Relaxed structures: P4/mbm Nb3Si2(100) on I-42d AgInS2(110)

4 cells of Nb3Si2(100) on 2 of AgInS2(110), with [001] along [1-11]; the film is strained by +1.8% and −2.5% in the plane and +0.4% along its normal. The learned potential PET-MAD placed the film on the substrate, for up to three pairs of terminations. DFT then relaxed up to 6 Å on each side of the interface, with the rest of the substrate held and the rest of the film rigid, and the same atoms of each slab alone.

The interface (22 Ag, 22 In, 48 Nb, 44 S and 32 Si atoms), relaxed in r2SCAN+rVV10:
168
Lattice="6.9847 0 0 2.9049 13.3603 0 0 0 50.4" pbc="T T F"
S 2.33 0.765 7.547
S 7.275 7.445 7.547
S 4.901 4.124 8.06
S 2.861 10.804 8.06
Ag 2.694 2.942 8.596
In 5.379 6.461 8.558
Ag 7.639 9.622 8.596
In 3.339 13.141 8.558
Ag 3.2 0.148 9.822
Ag 8.145 6.828 9.822
S 5.764 0.765 10.073
In 5.97 3.222 10.079
S 3.724 7.445 10.073
In 3.93 9.902 10.079
S 1.252 4.226 10.188
S 6.197 10.906 10.188
S 4.822 4.103 12.109
S 2.782 10.783 12.109
S 2.403 0.873 12.17
In 2.472 3.355 12.157
Ag 4.97 6.637 12.176
S 7.348 7.553 12.17
In 7.417 10.035 12.157
Ag 2.93 13.317 12.176
In 3.492 0 14.233
Ag 5.965 3.34 14.233
S 1.37 4.209 14.19
In 1.452 6.68 14.233
Ag 3.925 10.02 14.233
S 6.314 10.889 14.19
S 5.831 0.801 14.275
S 3.791 7.481 14.275
In 0 0 16.311
S 2.339 0.801 16.268
Ag 2.472 3.34 16.311
In 4.945 6.68 16.311
S 7.284 7.481 16.268
Ag 7.417 10.02 16.311
S 4.862 4.209 16.353
S 2.822 10.889 16.353
S 5.882 0.869 18.346
S 3.842 7.549 18.346
Ag 3.492 0 18.389
In 5.965 3.34 18.389
S 1.319 4.141 18.431
Ag 1.452 6.68 18.389
In 3.925 10.02 18.389
S 6.264 10.821 18.431
S 4.811 4.141 20.424
S 2.772 10.821 20.424
Ag 0 0 20.466
S 2.39 0.869 20.509
In 2.472 3.34 20.466
Ag 4.945 6.68 20.466
S 7.334 7.549 20.509
In 7.417 10.02 20.466
In 3.492 0 22.544
Ag 5.965 3.34 22.544
S 1.37 4.209 22.502
In 1.452 6.68 22.544
Ag 3.925 10.02 22.544
S 6.314 10.889 22.502
S 5.831 0.801 22.587
S 3.791 7.481 22.587
S 7.2 7.69 24.41
S 2.279 0.831 24.583
S 2.942 10.839 24.647
In 9.865 13.292 24.582
S 4.687 4.208 24.656
In 4.932 6.687 24.686
Ag 7.492 10.254 24.663
Ag 2.271 3.336 24.803
Ag 1.91 7.333 26.124
S 5.652 0.803 26.527
S 7.937 4.704 26.486
In 5.942 3.253 26.559
S 6.352 11.062 26.711
S 4.237 7.631 26.89
In 3.842 10.456 26.99
Ag 3.049 0.143 27.053
S 1.646 1.663 28.434
Ag 2.944 12.894 28.376
S 8.173 7.87 28.616
In 7.965 10.925 28.646
In 1.362 4.938 28.899
S 5.059 3.256 29.075
Ag 4.774 6.426 29.153
S 4.745 9.925 29.449
Nb 3.191 2.03 30.248
Nb 6.939 2.039 30.248
Nb 2.827 8.663 30.271
Nb 6.597 8.67 30.303
Si 3.056 6.208 31.034
Si 6.659 6.189 31.04
Si 2.818 12.897 30.955
Si 6.341 12.889 30.951
Nb 4.962 4.254 31.503
Nb 1.472 4.205 31.582
Nb 8.143 10.882 31.576
Nb 4.654 11.002 31.61
Nb 1.618 0.864 32.504
Nb 5.107 0.867 32.496
Nb 4.799 7.541 32.53
Nb 8.297 7.525 32.576
Si 3.299 2.856 32.759
Si 6.73 2.856 32.757
Si 2.979 9.532 32.769
Si 6.438 9.538 32.786
Nb 3.174 5.359 33.611
Nb 6.637 5.357 33.621
Nb 2.848 12.049 33.611
Nb 6.381 12.051 33.616
Si 3.355 1.174 34.483
Si 6.846 1.177 34.483
Si 3.066 7.853 34.501
Si 6.54 7.853 34.504
Nb 1.519 3.159 34.796
Nb 5.013 3.154 34.803
Nb 4.716 9.832 34.831
Nb 8.208 9.833 34.807
Nb 4.865 6.507 35.855
Nb 8.357 6.507 35.855
Nb 4.571 13.188 35.855
Nb 8.064 13.188 35.855
Si 3.205 4.519 36.151
Si 6.698 4.519 36.151
Si 2.912 11.199 36.151
Si 6.404 11.199 36.151
Nb 3.305 2.01 37.01
Nb 6.797 2.01 37.01
Nb 3.011 8.691 37.01
Nb 6.503 8.691 37.01
Si 3.11 6.184 37.87
Si 6.602 6.184 37.87
Si 2.816 12.865 37.87
Si 6.308 12.865 37.87
Nb 1.455 4.179 38.142
Nb 4.947 4.179 38.142
Nb 4.653 10.859 38.142
Nb 8.146 10.859 38.142
Nb 1.603 0.869 39.178
Nb 5.096 0.869 39.178
Nb 4.802 7.549 39.178
Nb 8.294 7.549 39.178
Si 3.264 2.836 39.536
Si 6.756 2.836 39.536
Si 2.97 9.516 39.536
Si 6.463 9.516 39.536
Nb 3.16 5.348 40.355
Nb 6.652 5.348 40.355
Nb 2.866 12.028 40.355
Nb 6.358 12.028 40.355
Si 3.357 1.19 41.312
Si 6.85 1.19 41.312
Si 3.064 7.87 41.312
Si 6.556 7.87 41.312
Nb 1.52 3.185 41.471
Nb 5.012 3.185 41.471
Nb 4.718 9.865 41.471
Nb 8.211 9.865 41.471
Nb 1.376 6.3 42.365
Nb 4.868 6.3 42.365
Nb 4.574 12.98 42.365
Nb 8.067 12.98 42.365
Si 3.187 4.486 42.93
Si 6.679 4.486 42.93
Si 2.893 11.166 42.93
Si 6.385 11.166 42.93

The strained slab of P4/mbm Nb3Si2(100) alone (48 Nb and 32 Si atoms), relaxed in r2SCAN+rVV10:
80
Lattice="6.9847 0 0 2.9049 13.3603 0 0 0 25.6" pbc="T T F"
Nb 3.206 2.165 6.537
Nb 6.743 2.163 6.538
Nb 2.926 8.846 6.536
Nb 6.437 8.844 6.536
Si 3.065 6.275 6.992
Si 6.552 6.274 6.992
Si 6.263 12.957 6.993
Si 9.75 12.956 6.991
Nb 1.413 4.339 7.704
Nb 4.904 4.335 7.694
Nb 4.612 11.017 7.699
Nb 8.104 11.018 7.7
Nb 1.549 1.014 8.462
Nb 5.043 1.012 8.473
Nb 4.749 7.694 8.466
Nb 8.24 7.697 8.461
Si 3.209 2.98 8.93
Si 6.697 2.981 8.93
Si 2.915 9.661 8.93
Si 6.405 9.661 8.929
Nb 3.106 5.46 9.679
Nb 6.596 5.461 9.678
Nb 2.812 12.141 9.678
Nb 6.303 12.141 9.679
Si 3.296 1.24 10.557
Si 6.788 1.24 10.557
Si 3.002 7.92 10.556
Si 6.495 7.92 10.556
Nb 1.463 3.225 10.913
Nb 4.954 3.225 10.912
Nb 4.661 9.904 10.912
Nb 8.153 9.906 10.912
Nb 4.807 6.583 11.931
Nb 8.3 6.583 11.931
Nb 4.514 13.264 11.931
Nb 8.006 13.264 11.931
Si 3.148 4.595 12.228
Si 6.64 4.595 12.228
Si 2.854 11.275 12.228
Si 6.347 11.275 12.228
Nb 3.247 2.086 13.086
Nb 6.74 2.086 13.086
Nb 2.954 8.767 13.086
Nb 6.446 8.767 13.086
Si 3.052 6.26 13.947
Si 6.545 6.26 13.947
Si 6.251 12.941 13.947
Si 9.743 12.941 13.947
Nb 1.397 4.255 14.218
Nb 4.89 4.255 14.218
Nb 4.596 10.935 14.218
Nb 8.088 10.935 14.218
Nb 1.546 0.945 15.254
Nb 5.038 0.945 15.254
Nb 4.744 7.625 15.254
Nb 8.237 7.625 15.254
Si 3.206 2.912 15.613
Si 6.699 2.912 15.613
Si 2.913 9.592 15.613
Si 6.405 9.592 15.613
Nb 3.102 5.424 16.432
Nb 6.594 5.424 16.432
Nb 2.808 12.104 16.432
Nb 6.301 12.104 16.432
Si 3.3 1.266 17.389
Si 6.792 1.266 17.389
Si 3.006 7.946 17.389
Si 6.498 7.946 17.389
Nb 1.462 3.261 17.548
Nb 4.954 3.261 17.548
Nb 4.661 9.941 17.548
Nb 8.153 9.941 17.548
Nb 4.811 6.376 18.442
Nb 8.303 6.376 18.442
Nb 4.517 13.056 18.442
Nb 8.009 13.056 18.442
Si 3.129 4.562 19.007
Si 6.621 4.562 19.007
Si 2.835 11.242 19.007
Si 6.328 11.242 19.007

The interface (22 Ag, 22 In, 48 Nb, 44 S and 32 Si atoms), relaxed in r2SCAN+rVV10:
168
Lattice="6.9847 0 0 2.9049 13.3603 0 0 0 48" pbc="T T F"
S 2.33 0.765 6.502
S 7.275 7.445 6.502
S 4.901 4.124 7.015
S 2.861 10.804 7.015
In 5.379 6.461 7.513
In 3.339 13.141 7.513
Ag 2.694 2.942 7.551
Ag 7.639 9.622 7.551
Ag 3.2 0.148 8.777
Ag 8.145 6.828 8.777
S 5.764 0.765 9.028
In 5.97 3.222 9.033
S 3.724 7.445 9.028
In 3.93 9.902 9.033
S 1.252 4.226 9.143
S 6.197 10.906 9.143
S 2.403 0.873 11.125
In 2.472 3.355 11.112
S 4.822 4.103 11.064
Ag 4.97 6.637 11.131
S 7.348 7.553 11.125
In 7.417 10.035 11.112
S 2.782 10.783 11.064
Ag 2.93 13.317 11.131
S 1.37 4.209 13.145
S 6.314 10.889 13.145
In 3.492 0 13.188
S 5.831 0.801 13.23
Ag 5.965 3.34 13.188
In 1.452 6.68 13.188
S 3.791 7.481 13.23
Ag 3.925 10.02 13.188
S 2.339 0.801 15.223
S 7.284 7.481 15.223
In 0 0 15.266
Ag 2.472 3.34 15.266
S 4.862 4.209 15.308
In 4.945 6.68 15.266
Ag 7.417 10.02 15.266
S 2.822 10.889 15.308
Ag 3.492 0 17.343
S 5.882 0.869 17.301
In 5.965 3.34 17.343
Ag 1.452 6.68 17.343
S 3.842 7.549 17.301
In 3.925 10.02 17.343
S 1.319 4.141 17.386
S 6.264 10.821 17.386
Ag 0 0 19.421
In 2.472 3.34 19.421
S 4.811 4.141 19.379
Ag 4.945 6.68 19.421
In 7.417 10.02 19.421
S 2.772 10.821 19.379
S 2.39 0.869 19.464
S 7.334 7.549 19.464
In 3.492 0 21.499
S 5.831 0.801 21.541
Ag 5.965 3.34 21.499
S 1.37 4.209 21.456
In 1.452 6.68 21.499
S 3.791 7.481 21.541
Ag 3.925 10.02 21.499
S 6.314 10.889 21.456
Ag 2.635 3.317 23.445
S 2.268 0.82 23.489
In 5.019 6.747 23.535
S 7.353 7.52 23.546
In 2.917 13.183 23.479
S 4.938 4.269 23.651
Ag 7.309 10.09 23.68
S 2.772 10.758 23.728
S 5.668 0.966 25.221
In 6.115 3.383 25.63
S 1.461 4.233 25.579
S 3.948 7.463 25.61
Ag 6.165 13.294 25.643
S 6.022 10.798 25.712
Ag 8.239 6.719 25.856
In 3.65 9.996 26.001
Ag 5.626 7.391 27.391
S 8.46 8.579 27.444
Ag 8.551 13.354 27.417
S 2.131 0.836 27.819
In 2.087 3.95 27.922
In 7.022 10.968 28.024
S 5.667 3.095 28.147
S 3.56 10.61 28.619
Nb 3.562 8.326 29.467
Nb 0.412 1.84 29.564
Nb 3.961 1.85 29.552
Nb 7.244 8.423 29.573
Si 1.944 6.287 29.737
Si 5.446 6.393 29.654
Si 5.198 13.053 29.687
Si 8.599 13.047 29.77
Nb 5.297 10.594 30.404
Nb 5.609 3.965 30.492
Nb 8.884 10.606 30.506
Nb 2.118 3.872 30.602
Si 2.204 1.401 31.435
Si 5.683 1.447 31.44
Si 1.933 8.075 31.416
Si 5.38 8.106 31.362
Nb 3.747 6.103 31.78
Nb 7.212 6.126 31.772
Nb 3.438 12.812 31.77
Nb 6.938 12.827 31.803
Nb 7.384 2.742 32.805
Nb 3.884 2.75 32.803
Nb 3.599 9.414 32.783
Nb 7.084 9.4 32.793
Si 5.257 11.386 33.019
Si 2.045 4.737 33.086
Si 5.544 4.724 33.053
Si 8.737 11.397 33.052
Nb 2.233 0.54 33.936
Nb 5.732 0.547 33.918
Nb 1.945 7.239 33.922
Nb 5.44 7.237 33.913
Si 2.137 3.054 34.788
Si 5.63 3.054 34.788
Si 5.336 9.734 34.788
Si 8.828 9.734 34.788
Nb 3.796 5.044 35.084
Nb 7.289 5.044 35.084
Nb 3.503 11.724 35.084
Nb 6.995 11.724 35.084
Nb 0.451 1.703 36.147
Nb 3.944 1.703 36.147
Nb 3.65 8.383 36.147
Nb 7.142 8.383 36.147
Si 1.99 6.394 36.444
Si 5.483 6.394 36.444
Si 5.189 13.075 36.444
Si 8.681 13.075 36.444
Nb 2.092 3.89 37.286
Nb 5.584 3.89 37.286
Nb 5.29 10.57 37.286
Nb 8.783 10.57 37.286
Si 2.187 1.377 38.159
Si 5.679 1.377 38.159
Si 1.893 8.057 38.159
Si 5.386 8.057 38.159
Nb 3.738 6.075 38.417
Nb 7.231 6.075 38.417
Nb 3.445 12.756 38.417
Nb 6.937 12.756 38.417
Nb 3.87 2.781 39.443
Nb 7.362 2.781 39.443
Nb 3.576 9.461 39.443
Nb 7.069 9.461 39.443
Si 2.05 4.755 39.773
Si 5.542 4.755 39.773
Si 5.249 11.435 39.773
Si 8.741 11.435 39.773
Nb 2.258 0.579 40.672
Nb 5.751 0.579 40.672
Nb 1.965 7.259 40.672
Nb 5.457 7.259 40.672
Si 2.078 3.107 41.541
Si 5.57 3.107 41.541
Si 5.277 9.788 41.541
Si 8.769 9.788 41.541
Nb 3.8 5.161 41.575
Nb 7.292 5.161 41.575
Nb 3.506 11.842 41.575
Nb 6.998 11.842 41.575

The strained slab of P4/mbm Nb3Si2(100) alone (48 Nb and 32 Si atoms), relaxed in r2SCAN+rVV10:
80
Lattice="6.9847 0 0 2.9049 13.3603 0 0 0 25.6" pbc="T T F"
Nb 0.451 1.891 6.822
Nb 3.944 1.891 6.822
Si 1.941 6.462 6.823
Si 5.433 6.462 6.823
Nb 3.65 8.571 6.822
Nb 7.142 8.571 6.822
Si 5.14 13.142 6.823
Si 8.632 13.142 6.823
Nb 2.108 3.952 7.712
Nb 5.6 3.952 7.712
Nb 5.307 10.632 7.712
Nb 8.799 10.632 7.712
Si 2.194 1.447 8.597
Si 5.687 1.447 8.597
Si 1.901 8.127 8.597
Si 5.393 8.127 8.597
Nb 3.721 6.163 8.966
Nb 7.213 6.163 8.966
Nb 3.427 12.843 8.966
Nb 6.92 12.843 8.966
Nb 3.881 2.777 9.982
Nb 7.373 2.777 9.982
Nb 3.587 9.458 9.982
Nb 7.079 9.458 9.982
Si 2.041 4.755 10.237
Si 5.533 4.755 10.237
Si 5.24 11.435 10.237
Si 8.732 11.435 10.237
Nb 2.229 0.584 11.107
Nb 5.722 0.584 11.107
Nb 1.936 7.264 11.107
Nb 5.428 7.264 11.107
Si 2.134 3.086 11.974
Si 5.626 3.086 11.974
Si 5.332 9.766 11.974
Si 8.825 9.766 11.974
Nb 3.793 5.076 12.271
Nb 7.285 5.076 12.271
Nb 3.499 11.756 12.271
Nb 6.991 11.756 12.271
Nb 0.448 1.736 13.334
Nb 3.94 1.736 13.334
Nb 3.646 8.416 13.334
Nb 7.139 8.416 13.334
Si 1.987 6.427 13.63
Si 5.479 6.427 13.63
Si 5.185 13.107 13.63
Si 8.678 13.107 13.63
Nb 2.088 3.923 14.473
Nb 5.58 3.923 14.473
Nb 5.287 10.603 14.473
Nb 8.779 10.603 14.473
Si 2.183 1.41 15.346
Si 5.676 1.41 15.346
Si 1.89 8.09 15.346
Si 5.382 8.09 15.346
Nb 3.735 6.108 15.604
Nb 7.227 6.108 15.604
Nb 3.441 12.788 15.604
Nb 6.933 12.788 15.604
Nb 3.866 2.813 16.63
Nb 7.359 2.813 16.63
Nb 3.573 9.493 16.63
Nb 7.065 9.493 16.63
Si 2.046 4.787 16.96
Si 5.539 4.787 16.96
Si 5.245 11.467 16.96
Si 8.737 11.467 16.96
Nb 2.255 0.611 17.859
Nb 5.747 0.611 17.859
Nb 1.961 7.292 17.859
Nb 5.453 7.292 17.859
Si 2.074 3.14 18.728
Si 5.567 3.14 18.728
Si 5.273 9.82 18.728
Si 8.765 9.82 18.728
Nb 3.796 5.194 18.762
Nb 7.288 5.194 18.762
Nb 3.502 11.874 18.762
Nb 6.995 11.874 18.762

The interface (22 Ag, 22 In, 48 Nb, 44 S and 32 Si atoms), relaxed in r2SCAN+rVV10:
168
Lattice="6.9847 0 0 2.9049 13.3603 0 0 0 50.4" pbc="T T F"
S 2.33 0.765 7.684
S 7.275 7.445 7.684
S 4.901 4.124 8.198
S 2.861 10.804 8.198
Ag 2.694 2.942 8.734
In 5.379 6.461 8.695
Ag 7.639 9.622 8.734
In 3.339 13.141 8.695
Ag 3.2 0.148 9.96
Ag 8.145 6.828 9.96
S 5.764 0.765 10.21
In 5.97 3.222 10.216
S 3.724 7.445 10.21
In 3.93 9.902 10.216
S 1.252 4.226 10.325
S 6.197 10.906 10.325
S 4.822 4.103 12.246
S 2.782 10.783 12.246
S 2.403 0.873 12.307
In 2.472 3.355 12.295
Ag 4.97 6.637 12.313
S 7.348 7.553 12.307
In 7.417 10.035 12.295
Ag 2.93 13.317 12.313
S 1.37 4.209 14.328
S 6.314 10.889 14.328
In 3.492 0 14.37
S 5.831 0.801 14.413
Ag 5.965 3.34 14.37
In 1.452 6.68 14.37
S 3.791 7.481 14.413
Ag 3.925 10.02 14.37
In 0 0 16.448
S 2.339 0.801 16.406
Ag 2.472 3.34 16.448
In 4.945 6.68 16.448
S 7.284 7.481 16.406
Ag 7.417 10.02 16.448
S 4.862 4.209 16.491
S 2.822 10.889 16.491
Ag 3.492 0 18.526
S 5.882 0.869 18.483
In 5.965 3.34 18.526
Ag 1.452 6.68 18.526
S 3.842 7.549 18.483
In 3.925 10.02 18.526
S 1.319 4.141 18.568
S 6.264 10.821 18.568
Ag 0 0 20.604
S 2.39 0.869 20.646
In 2.472 3.34 20.604
S 4.811 4.141 20.561
Ag 4.945 6.68 20.604
S 7.334 7.549 20.646
In 7.417 10.02 20.604
S 2.772 10.821 20.561
S 1.37 4.209 22.639
S 6.314 10.889 22.639
In 3.492 0 22.681
S 5.831 0.801 22.724
Ag 5.965 3.34 22.681
In 1.452 6.68 22.681
S 3.791 7.481 22.724
Ag 3.925 10.02 22.681
Ag 7.955 10.226 24.456
S 7.18 7.673 24.579
In 0.132 0.111 24.71
S 2.433 0.955 24.721
In 4.903 6.705 24.776
Ag 2.334 3.525 24.911
S 4.768 4.266 24.88
S 3.283 11.053 25.004
S 3.434 7.931 26.318
S 5.634 1.053 26.42
Ag 6.443 12.868 26.446
Ag 7.57 6.7 26.813
S 1.033 4.234 26.94
S 7.019 10.516 26.891
In 4.604 10.045 26.96
In 5.643 3.475 27.081
Ag 2.67 7.335 28.53
Ag 6.573 0.683 28.581
S 2.891 0.376 28.909
S 6.135 7.153 28.922
In 1.588 3.353 29.228
In 8.086 10.058 29.202
S 4.344 3.288 29.308
S 3.957 9.939 29.406
Si 6.229 5.676 30.447
Si 2.627 5.866 30.461
Si 5.917 12.328 30.471
Si 9.29 12.527 30.46
Nb 4.534 1.148 30.824
Nb 4.366 7.778 30.823
Nb 1.193 0.985 30.88
Nb 7.761 7.739 30.919
Nb 4.465 4.42 31.749
Nb 4.143 11.088 31.785
Nb 1.001 4.474 31.872
Nb 7.675 11.15 31.877
Si 6.342 2.464 32.046
Si 2.782 2.488 32.113
Si 2.487 9.15 32.113
Si 6.018 9.173 32.113
Nb 5.795 13.349 32.948
Nb 2.617 6.662 32.971
Nb 6.094 6.664 32.952
Nb 9.29 13.347 32.968
Si 2.737 4.176 33.808
Si 6.186 4.165 33.781
Si 2.431 10.853 33.816
Si 5.881 10.863 33.803
Nb 1.054 2.184 34.147
Nb 4.547 2.179 34.137
Nb 4.256 8.852 34.144
Nb 7.733 8.873 34.162
Nb 4.399 5.52 35.195
Nb 7.882 5.505 35.178
Nb 4.097 12.206 35.202
Nb 7.586 12.192 35.18
Si 2.856 0.834 35.478
Si 6.34 0.831 35.472
Si 2.552 7.506 35.476
Si 6.056 7.506 35.483
Nb 2.747 3.326 36.336
Nb 6.239 3.326 36.336
Nb 2.453 10.007 36.336
Nb 5.945 10.007 36.336
Si 2.648 5.832 37.197
Si 6.141 5.832 37.197
Si 5.847 12.513 37.197
Si 9.339 12.513 37.197
Nb 1.107 1.142 37.489
Nb 4.6 1.142 37.489
Nb 4.306 7.823 37.489
Nb 7.798 7.823 37.489
Nb 4.452 4.458 38.502
Nb 7.944 4.458 38.502
Nb 4.158 11.139 38.502
Nb 7.651 11.139 38.502
Si 2.796 2.474 38.849
Si 6.289 2.474 38.849
Si 2.503 9.154 38.849
Si 5.995 9.154 38.849
Nb 2.895 0.012 39.72
Nb 6.387 0.012 39.72
Nb 2.601 6.692 39.72
Nb 6.093 6.692 39.72
Si 2.699 4.205 40.465
Si 6.191 4.205 40.465
Si 2.405 10.885 40.465
Si 5.897 10.885 40.465
Nb 1.046 2.208 40.933
Nb 4.539 2.208 40.933
Nb 4.245 8.889 40.933
Nb 7.738 8.889 40.933
Nb 4.394 5.552 41.736
Nb 7.886 5.552 41.736
Nb 4.1 12.232 41.736
Nb 7.593 12.232 41.736
Si 2.865 0.787 42.394
Si 6.357 0.787 42.394
Si 2.571 7.467 42.394
Si 6.064 7.467 42.394
Nb 2.707 3.38 42.826
Nb 6.2 3.38 42.826
Nb 2.414 10.06 42.826
Nb 5.906 10.06 42.826

The strained slab of P4/mbm Nb3Si2(100) alone (48 Nb and 32 Si atoms), relaxed in r2SCAN+rVV10:
80
Lattice="6.9847 0 0 2.9049 13.3603 0 0 0 25.6" pbc="T T F"
Si 2.575 5.972 6.57
Si 6.068 5.972 6.57
Si 5.774 12.652 6.57
Si 9.266 12.652 6.57
Nb 1.052 1.087 7.145
Nb 4.544 1.087 7.145
Nb 4.251 7.767 7.145
Nb 7.743 7.767 7.145
Nb 4.404 4.652 8.045
Nb 7.896 4.652 8.045
Nb 4.11 11.332 8.045
Nb 7.602 11.332 8.045
Si 2.74 2.676 8.143
Si 6.233 2.676 8.143
Si 2.447 9.356 8.144
Si 5.939 9.356 8.144
Nb 2.834 0.14 9.15
Nb 6.327 0.14 9.15
Nb 2.541 6.82 9.15
Nb 6.033 6.82 9.15
Si 2.65 4.296 9.962
Si 6.143 4.296 9.962
Si 5.849 10.976 9.962
Si 9.341 10.976 9.962
Nb 0.984 2.339 10.321
Nb 4.476 2.34 10.321
Nb 4.183 9.02 10.321
Nb 7.675 9.019 10.321
Nb 4.327 5.646 11.367
Nb 7.819 5.646 11.367
Nb 4.033 12.327 11.367
Nb 7.526 12.327 11.367
Si 2.785 0.979 11.652
Si 6.277 0.979 11.652
Si 2.491 7.66 11.652
Si 5.983 7.66 11.652
Nb 2.682 3.474 12.508
Nb 6.174 3.474 12.508
Nb 2.388 10.154 12.508
Nb 5.88 10.154 12.508
Si 2.583 5.98 13.369
Si 6.076 5.98 13.369
Si 5.782 12.66 13.369
Si 9.274 12.66 13.369
Nb 1.042 1.29 13.661
Nb 4.535 1.29 13.661
Nb 4.241 7.97 13.661
Nb 7.734 7.97 13.661
Nb 4.387 4.606 14.674
Nb 7.88 4.606 14.674
Nb 4.093 11.286 14.674
Nb 7.586 11.286 14.674
Si 2.732 2.621 15.021
Si 6.224 2.621 15.021
Si 2.438 9.301 15.021
Si 5.93 9.301 15.021
Nb 2.83 0.16 15.892
Nb 6.322 0.16 15.892
Nb 2.536 6.84 15.892
Nb 6.028 6.84 15.892
Si 2.634 4.352 16.637
Si 6.126 4.352 16.637
Si 5.832 11.032 16.637
Si 9.325 11.032 16.637
Nb 0.982 2.356 17.104
Nb 4.474 2.356 17.104
Nb 4.18 9.036 17.104
Nb 7.673 9.036 17.104
Nb 4.329 5.699 17.907
Nb 7.822 5.699 17.907
Nb 4.035 12.38 17.907
Nb 7.528 12.38 17.907
Si 2.8 0.935 18.566
Si 6.293 0.935 18.566
Si 2.506 7.615 18.566
Si 5.999 7.615 18.566
Nb 2.642 3.527 18.998
Nb 6.135 3.527 18.998
Nb 2.349 10.207 18.998
Nb 5.841 10.207 18.998
